Relaxed surfaces of Cs4NaSnWO3F9 (Pm)

Miller indices refer to the conventional cell with roughly a = 6.3 Å, b = 6.3 Å, c = 9.0 Å, beta = 90.2°. A slab's termination, or an adsorbate's site, needn't be the most stable one. Unless it was free, the lattice is the bulk crystal's, which may come from another functional.

A (101) slab (16 Cs, 36 F, 4 Na, 12 O, 4 Sn and 4 W atoms), relaxed in r2SCAN with the first 34 atoms held:
76
Lattice="11.1045 0 0 0 12.476 0 0 0 26.7843" pbc="T T F"
O 9.134 0 11.817
O 9.134 6.238 11.817
O 6.768 1.376 11.943
O 6.768 4.862 11.943
O 6.768 7.614 11.943
O 6.768 11.1 11.943
F 1.243 1.74 11.996
F 3.69 3.119 11.987
F 1.243 4.498 11.996
F 1.243 7.978 11.996
F 3.69 9.357 11.987
F 1.243 10.736 11.996
Cs 3.889 0 12.193
Cs 9.465 3.119 12.161
Cs 3.889 6.238 12.193
Cs 9.465 9.357 12.161
Na 5.787 3.119 13.392
Na 5.787 9.357 13.392
Cs 2.155 3.119 14.737
Cs 2.155 9.357 14.737
Cs 7.652 0 14.831
F 4.787 1.373 14.835
F 4.787 4.865 14.835
Cs 7.652 6.238 14.831
F 4.787 7.611 14.835
F 4.787 11.103 14.835
F 2.565 0 14.86
F 10.366 1.734 14.909
F 7.919 3.119 14.916
F 10.366 4.504 14.909
F 2.565 6.238 14.86
F 10.366 7.972 14.909
F 7.919 9.357 14.916
F 10.366 10.742 14.909
Na 9.379 9.357 8.864
Cs 5.912 3.119 9.392
Cs 5.696 9.357 9.53
F 8.272 1.227 9.636
F 8.272 5.011 9.636
Cs 0.026 0.146 9.679
F 2.86 1.705 9.736
F 0.409 3.119 9.735
F 2.86 4.533 9.736
Cs 0.026 6.092 9.679
F 6.069 6.322 9.685
F 8.362 7.692 9.676
F 2.783 7.958 9.704
F 0.325 9.357 9.712
F 2.783 10.756 9.704
F 8.362 11.022 9.676
F 6.069 12.392 9.685
Sn 2.059 3.119 10.827
Sn 2.025 9.357 10.834
W 7.521 0.007 11.089
W 7.521 6.231 11.089
Sn 9.585 3.119 16.063
Sn 9.551 9.357 16.069
W 4.026 0.002 16.297
W 4.026 6.236 16.297
O 5.632 0.016 17.024
O 5.632 6.222 17.024
O 3.228 1.39 17.124
O 3.228 4.848 17.124
O 3.256 7.596 17.096
O 3.256 11.118 17.096
F 8.822 1.726 17.201
F 0.169 3.119 17.189
F 8.822 4.512 17.201
Cs 0.419 6.381 17.169
F 8.752 7.946 17.171
F 0.084 9.357 17.171
F 8.752 10.768 17.171
Cs 0.419 12.333 17.169
Cs 5.936 3.119 17.367
Cs 5.755 9.357 17.5
Na 2.234 3.119 18.003

A (101) slab (8 Cs, 18 F, 2 Na, 6 O, 2 Sn and 2 W atoms), relaxed in r2SCAN with the first 18 atoms held:
38
Lattice="6.238 0 0 0 11.1045 0 0 0 25.4391" pbc="T T F"
O 0 9.134 10.471
F 3.119 3.69 10.642
O 1.376 6.768 10.598
O 4.862 6.768 10.598
F 1.74 1.243 10.651
F 4.498 1.243 10.651
Cs 0 3.889 10.848
Cs 3.119 9.465 10.816
Na 3.119 5.787 12.047
Cs 3.119 2.155 13.392
F 0 2.565 13.515
F 1.373 4.787 13.49
F 4.865 4.787 13.49
Cs 0 7.652 13.486
F 3.119 7.919 13.571
F 1.734 10.366 13.564
F 4.504 10.366 13.564
Sn 3.119 9.589 14.705
Cs 3.119 5.906 7.982
Cs 0 10.997 8.126
F 1.313 8.259 8.34
F 4.925 8.259 8.34
F 3.119 0.374 8.402
F 1.695 2.856 8.403
F 4.543 2.856 8.403
F 0 5.99 8.398
Sn 3.119 2.037 9.449
W 0 7.525 9.722
W 0 4.039 14.916
Cs 0 0.362 15.603
O 0 5.624 15.677
O 1.369 3.249 15.769
O 4.869 3.249 15.769
F 3.119 0.178 15.851
Cs 3.119 5.965 15.935
F 1.736 8.851 15.883
F 4.502 8.851 15.883
Na 3.119 2.258 16.602

A (011) slab (16 Cs, 36 F, 4 Na, 12 O, 4 Sn and 4 W atoms), relaxed in r2SCAN with the first 34 atoms held:
76
Lattice="11.0996 0 0 0.0513 12.5844 0 0 0 26.6993" pbc="T T F"
O 1.974 0.058 11.827
O 2 6.351 11.827
F 4.319 1.401 11.898
F 9.821 1.731 11.937
F 7.382 3.126 11.931
F 9.835 4.501 11.943
O 4.325 4.906 11.906
F 4.344 7.693 11.898
F 9.847 8.024 11.937
F 7.408 9.418 11.931
F 9.861 10.793 11.943
O 4.351 11.198 11.906
Cs 1.597 3.026 12.091
Cs 7.165 6.281 12.087
Cs 1.622 9.318 12.091
Cs 7.191 12.573 12.087
Na 5.295 3.152 13.35
Na 5.32 9.444 13.35
Cs 8.903 3.061 14.668
Cs 3.365 6.247 14.669
Cs 8.929 9.353 14.668
Cs 3.391 12.539 14.669
F 6.281 1.393 14.785
F 0.677 1.723 14.816
F 3.128 3.1 14.822
F 0.685 4.493 14.811
O 6.285 4.898 14.789
F 6.306 7.685 14.785
F 0.703 8.016 14.816
F 3.153 9.393 14.822
F 0.711 10.785 14.811
O 6.31 11.19 14.789
F 8.556 0.112 14.896
F 8.582 6.404 14.896
Na 1.744 9.43 8.825
Cs 5.204 3.04 9.379
Cs 5.432 9.383 9.481
O 2.81 5.002 9.61
F 8.313 8.025 9.643
O 2.777 11.177 9.645
Cs 10.976 0.112 9.667
F 2.851 1.333 9.69
F 8.213 1.711 9.679
F 10.658 3.109 9.681
F 8.221 4.543 9.683
Cs 11.033 6.103 9.678
F 2.782 7.777 9.664
F 10.775 9.411 9.662
F 8.325 10.82 9.652
F 5.104 0.05 9.774
F 5.108 6.491 9.773
Sn 9.013 3.125 10.776
Sn 9.075 9.415 10.783
W 3.458 12.329 10.843
W 3.457 6.058 10.857
Sn 1.46 3.109 15.971
W 6.902 6.031 16.034
Sn 1.523 9.401 15.979
W 6.927 12.334 16.014
O 5.429 0.069 16.973
F 7.816 1.448 17.027
O 5.443 6.283 16.978
F 7.786 7.625 16.958
F 2.215 1.709 17.105
F 10.867 3.11 17.095
F 2.229 4.502 17.103
O 7.828 4.882 17.063
Cs 10.594 6.413 17.061
F 2.32 7.983 17.072
F 10.983 9.403 17.079
F 2.329 10.815 17.068
O 7.849 11.258 17.056
Cs 10.632 12.402 17.062
Cs 5.074 2.995 17.293
Cs 5.322 9.294 17.404
Na 8.802 3.123 17.91

A (10-1) slab (16 Cs, 36 F, 4 Na, 12 O, 4 Sn and 4 W atoms), relaxed in r2SCAN with the first 34 atoms held:
76
Lattice="11.1557 0 0 0 12.476 0 0 0 26.7366" pbc="T T F"
F 1.955 0 11.725
F 1.955 6.238 11.725
O 4.326 1.376 11.93
F 9.962 1.74 11.925
F 7.514 3.119 11.93
F 9.962 4.498 11.925
O 4.326 4.862 11.93
O 4.326 7.614 11.93
F 9.962 7.978 11.925
F 7.514 9.357 11.93
F 9.962 10.736 11.925
O 4.326 11.1 11.93
Cs 7.338 0 12.149
Cs 1.693 3.119 12.063
Cs 7.338 6.238 12.149
Cs 1.693 9.357 12.063
Na 5.323 3.119 13.368
Na 5.323 9.357 13.368
Cs 3.52 0 14.706
Cs 9.076 3.119 14.672
Cs 3.52 6.238 14.706
Cs 9.076 9.357 14.672
F 6.308 1.373 14.821
F 0.809 1.734 14.823
F 3.256 3.119 14.817
F 0.809 4.504 14.823
F 6.308 4.865 14.821
F 6.308 7.611 14.821
F 0.809 7.972 14.823
F 3.256 9.357 14.817
F 0.809 10.742 14.823
F 6.308 11.103 14.821
O 8.636 0 14.857
O 8.636 6.238 14.857
Na 1.777 9.357 8.815
Cs 5.3 3.119 9.339
Cs 5.518 9.357 9.498
Cs 0.004 0.145 9.613
Cs 0.004 6.093 9.613
F 8.407 7.959 9.644
F 10.867 9.357 9.635
F 8.407 10.755 9.644
F 2.756 1.25 9.686
F 8.328 1.704 9.678
F 10.775 3.119 9.651
F 8.328 4.534 9.678
F 2.756 4.988 9.686
O 5.12 6.264 9.694
F 2.742 7.672 9.662
F 2.742 11.042 9.662
O 5.12 12.45 9.694
Sn 9.138 3.119 10.76
Sn 9.175 9.357 10.767
W 3.838 0.009 10.895
W 3.838 6.229 10.895
Sn 1.595 3.119 15.973
Sn 1.633 9.357 15.976
W 7.369 0.006 16.092
W 7.369 6.232 16.092
F 5.505 0.033 16.886
F 5.505 6.205 16.886
O 7.912 1.399 17.098
F 2.356 1.725 17.111
F 11.056 3.119 17.102
F 2.356 4.513 17.111
O 7.912 4.839 17.098
Cs 10.865 6.378 17.118
O 7.881 7.586 17.082
F 2.434 7.946 17.077
F 0.001 9.357 17.09
F 2.434 10.768 17.077
O 7.881 11.128 17.082
Cs 10.865 12.336 17.118
Cs 5.279 3.119 17.225
Cs 5.442 9.357 17.34
Na 8.961 3.119 17.936

A (11-2) slab (16 Cs, 36 F, 4 Na, 12 O, 4 Sn and 4 W atoms), relaxed in r2SCAN with the first 30 atoms held:
76
Lattice="8.8603 0 0 -0.1088 12.7809 0 0 0 28.7574" pbc="T T F"
Na -0.019 3.048 12.793
O 2.451 3.05 12.799
F 6.366 3.035 12.8
W 4.221 3.285 12.825
Cs 2.077 6.347 12.819
Cs 6.565 6.305 12.78
F 2.374 9.49 12.776
Sn 4.331 9.491 12.777
F 6.287 9.499 12.785
Cs 2.1 12.679 12.769
Cs 6.482 12.714 12.801
F 4.496 1.669 14.011
O 4.389 4.409 14.203
F 4.33 8.042 14.183
F 4.316 10.852 14.183
F 8.829 1.244 14.558
F -0.036 4.76 14.581
O -0.029 7.462 14.647
F 8.729 11.213 14.554
Cs 2.123 3.015 15.983
Cs 6.601 2.981 15.951
F 1.897 6.117 15.982
Na 4.373 6.13 15.975
O 6.843 6.132 15.982
W 8.613 6.367 16.008
Cs 2.097 9.387 15.962
Cs 6.469 9.429 16.001
F 1.818 12.581 15.967
F 6.766 12.572 15.958
Sn 8.723 12.573 15.959
F 8.796 4.796 8.28
F -0.043 7.745 8.282
O 0.014 1.367 8.417
F -0.025 11.402 8.52
Cs 2.138 3.126 9.567
Cs 6.534 3.219 9.555
F 6.84 6.282 9.648
Sn 8.805 6.261 9.567
Cs 1.914 9.605 9.645
W 8.649 0.215 9.706
F 1.904 6.25 9.681
Cs 6.803 9.554 9.659
O 6.756 12.777 9.727
F 1.929 12.758 9.773
Na 4.302 12.771 10.017
F 8.779 4.846 11.035
F 8.794 7.634 11.008
F -0.057 11.398 11.033
O 0.002 1.307 11.123
F 4.342 8.164 11.337
F 4.329 10.919 11.338
F 4.434 1.678 11.4
O 4.442 4.358 11.446
F 0.03 4.767 17.218
F 8.823 1.113 17.412
O 8.781 7.49 17.393
F 8.724 11.148 17.406
F 4.316 7.815 17.646
F 4.36 4.467 17.729
O 4.34 10.519 17.71
F 4.382 1.688 17.763
Na 8.744 9.289 18.74
F 6.332 9.253 19.028
F 2.423 3.032 19.121
F 6.351 3.082 19.092
Cs 2.141 6.142 19.147
O 2.307 9.273 19.062
W 4.094 9.461 19.116
Cs 6.24 12.51 19.09
Sn 4.391 3.067 19.2
Cs 6.527 6.221 19.205
Cs 2.23 12.638 19.151
F 4.398 7.832 20.212
O 4.293 10.632 20.395
F 4.406 1.585 20.486
F 4.37 4.528 20.491
